Relaxed structures: In0.125Al0.8125Ga0.0625As/GaAs on GaAs(001)

Each layer is strained to the substrate's lattice, and an alloy is one quasirandom cell.

A superlattice of the two layers (Al19As48Ga25In4), relaxed in r2SCAN:
96
Lattice="7.9917 0 0 0 7.9917 0 0 0 34.2884" pbc="T T T"
In 0.026 0.015 0.734
Al 3.969 0.016 0.736
Al 0.023 3.976 0.731
Al 3.973 3.977 0.738
As 5.997 3.89 2.102
As 5.895 0.101 2.191
As 1.996 3.993 2.204
As 2.096 7.99 2.294
Al 2.011 2.014 3.668
Al 5.981 2.016 3.66
Al 2.011 5.975 3.666
In 5.981 5.97 3.652
As 4 2.012 5.102
As 7.989 1.999 5.08
As 0.093 5.992 5.163
As 3.901 5.986 5.184
Al 0.013 0.015 6.539
Al 3.984 0.017 6.542
Al 0.013 3.98 6.539
Al 3.984 3.983 6.541
As 5.984 3.991 7.934
As 1.998 0.011 7.973
As 5.993 0.004 7.953
As 2.009 3.984 7.955
Al 2.013 2.009 9.369
Al 5.975 2.009 9.373
Al 2.015 5.982 9.367
Ga 5.979 5.982 9.37
As 0.009 2.094 10.725
As 0.006 5.904 10.749
As 3.982 1.995 10.81
As 3.992 5.996 10.831
Al 3.98 0.013 12.25
Al 0.017 3.983 12.244
Al 3.982 3.983 12.243
In 0.023 0.014 12.259
As 5.996 3.898 13.618
As 5.894 0.099 13.72
As 2 3.999 13.705
As 2.105 7.989 13.808
Al 2.017 2.022 15.173
Al 5.979 2.025 15.175
Al 2.017 5.971 15.178
In 5.979 5.968 15.178
As 0.003 2.005 16.576
As 3.996 2.024 16.614
As 0.098 5.991 16.668
As 3.9 5.975 16.706
Ga 0.017 0.022 18.034
Ga 3.981 0.023 18.044
Ga 0.019 3.977 18.045
Ga 3.982 3.977 18.084
As 5.997 0.004 19.435
As 1.996 0.024 19.472
As 1.991 3.974 19.489
As 6.005 3.993 19.452
Ga 1.995 1.995 20.905
Ga 5.997 1.995 20.862
Ga 1.995 5.998 20.863
Ga 5.998 5.997 20.856
As 4.006 1.997 22.287
As 7.982 1.996 22.291
As 3.998 5.995 22.271
As 7.99 5.997 22.275
Ga 3.999 3.999 23.691
Ga 7.988 3.999 23.691
Ga 3.999 7.989 23.691
Ga 7.989 7.989 23.691
As 1.997 3.996 25.1
As 5.994 3.998 25.105
As 1.996 7.991 25.097
As 5.996 7.989 25.101
Ga 1.995 1.995 26.511
Ga 5.996 1.995 26.51
Ga 1.994 5.996 26.51
Ga 5.996 5.997 26.51
As 3.996 1.988 27.914
As 7.99 1.995 27.93
As 3.997 6.002 27.909
As 7.989 5.996 27.925
Ga 3.998 3.998 29.298
Ga 7.987 3.999 29.336
Ga 3.998 7.987 29.337
Ga 7.987 7.988 29.346
As 2.018 4.005 30.711
As 5.97 3.997 30.729
As 2 7.981 30.748
As 5.988 7.988 30.765
Ga 2.015 2.013 32.114
Ga 5.969 2.012 32.157
Ga 2.017 5.977 32.157
Ga 5.971 5.977 32.166
As 0.019 2.092 33.493
As 0.002 5.897 33.532
As 3.968 1.998 33.585
As 3.989 5.991 33.624
